Relaxed structures: Fm-3m Au(111) on R-3 ZnPdF6(0001)

6 cells of Au(111) on 2 of ZnPdF6(0001), with [1-21] along [11-20]; the film is strained by −3.4% and −3.4% in the plane and +4.5% along its normal. The learned potential PET-MAD placed the film on the substrate, for up to three pairs of terminations. DFT then relaxed up to 6 Å on each side of the interface, with the rest of the substrate held and the rest of the film rigid, and the same atoms of each slab alone.

The interface (Au30F48Pd8Zn8), relaxed in r2SCAN+rVV10:
94
Lattice="-2.4322 4.2127 0 -7.2965 -4.2127 0 0 0 43.2" pbc="T T F"
F -5.943 -1.473 7.283
F -5.514 1.527 7.34
F -8.183 -0.099 7.374
F -3.088 -0.063 7.399
F -0.922 1.424 7.422
F -3.213 2.837 7.475
Zn -4.808 -2.773 8.19
Pd -7.458 -1.477 8.465
Pd -4.74 2.866 8.49
F -6.505 -2.804 9.548
F -4.06 -1.403 9.536
F -6.556 -0.012 9.529
F -1.609 -0.018 9.687
F -4.089 1.429 9.68
F -1.613 2.782 9.711
Zn -4.847 0.024 10.824
Zn -2.448 4.198 10.857
F -5.632 -1.446 11.962
F -8.092 0.059 11.962
F -3.228 0.059 11.962
F -5.733 1.388 11.962
F -0.869 1.388 11.962
F -3.2 2.766 11.962
Pd -4.864 -2.808 13.08
Pd -2.432 1.404 13.08
F -6.428 -2.792 14.199
F -4.069 -1.463 14.199
F -6.529 0.042 14.199
F -1.665 0.042 14.199
F -3.995 1.421 14.199
F -1.636 2.75 14.199
Zn -7.296 -1.404 15.355
Zn -2.432 -1.404 15.355
F -8.064 -2.851 16.512
F -5.66 -1.345 16.512
F -8.166 -0.017 16.512
F -3.301 -0.016 16.512
F -5.632 1.362 16.512
F -3.228 2.867 16.512
Pd -4.864 0 17.63
Pd 0 0 17.63
F -6.501 -2.867 18.748
F -4.097 -1.362 18.748
F -6.428 0.017 18.748
F -1.563 0.016 18.748
F -4.069 1.345 18.748
F -1.665 2.851 18.748
Zn -7.308 1.395 19.919
Zn -2.422 1.411 19.884
F -8.109 -0.082 21.016
F -5.585 1.467 20.954
F -3.242 2.867 21.017
F -5.787 -1.475 21.099
F -3.208 -0.036 21.055
F -0.87 1.411 21.169
Pd -4.801 2.814 22.109
Pd -7.382 -1.411 22.218
F -3.953 -1.558 23.22
F -6.606 0.039 23.241
F -3.958 1.452 23.2
F -8.857 -1.314 23.407
F -1.704 -0.152 23.384
F -6.616 -2.624 23.474
Zn -4.848 -0.052 23.992
Au -8.054 -2.889 25.817
Au -8.062 -0.08 25.896
Au -3.188 2.735 25.863
Au -5.641 -1.493 26.04
Au -3.168 -0.057 26.014
Au -5.632 1.35 26.071
Au -6.464 -2.861 28.42
Au -8.879 -1.458 28.363
Au -1.571 -0.037 28.406
Au -4.021 -1.432 28.495
Au -6.474 -0.04 28.485
Au -4.008 1.385 28.484
Au -7.353 -4.094 30.897
Au -4.921 -2.69 30.897
Au -7.353 -1.285 30.897
Au -2.489 -1.285 30.897
Au -4.921 0.119 30.897
Au -2.489 1.523 30.897
Au -8.162 -2.696 33.389
Au -5.73 -1.291 33.389
Au -8.162 0.113 33.389
Au -3.298 0.113 33.389
Au -5.73 1.517 33.389
Au -3.298 2.921 33.389
Au -6.538 -2.695 35.944
Au -8.971 -1.29 35.944
Au -4.106 -1.29 35.944
Au -6.538 0.114 35.944
Au -1.674 0.114 35.944
Au -4.106 1.518 35.944

The strained slab of Fm-3m Au(111) alone (Au30), relaxed in r2SCAN+rVV10:
30
Lattice="-2.4322 4.2127 0 -7.2965 -4.2127 0 0 0 24" pbc="T T F"
Au -8.009 -2.964 7.059
Au -5.577 -1.559 7.059
Au -8.009 -0.155 7.059
Au -3.145 -0.155 7.059
Au -5.577 1.249 7.059
Au -3.145 2.653 7.059
Au -6.396 -2.947 9.566
Au -8.828 -1.543 9.566
Au -3.964 -1.542 9.566
Au -6.396 -0.138 9.566
Au -1.532 -0.138 9.566
Au -3.964 1.266 9.566
Au -7.241 -1.481 12.006
Au -9.674 -0.077 12.006
Au -4.809 -0.077 12.006
Au -7.241 1.328 12.006
Au -2.377 1.328 12.006
Au -4.809 2.732 12.006
Au -8.05 -2.891 14.498
Au -5.618 -1.487 14.498
Au -8.05 -0.083 14.498
Au -3.186 -0.083 14.498
Au -5.618 1.321 14.498
Au -3.186 2.726 14.498
Au -6.427 -2.89 17.053
Au -8.859 -1.486 17.053
Au -3.995 -1.486 17.053
Au -6.427 -0.082 17.053
Au -1.563 -0.082 17.053
Au -3.995 1.322 17.053
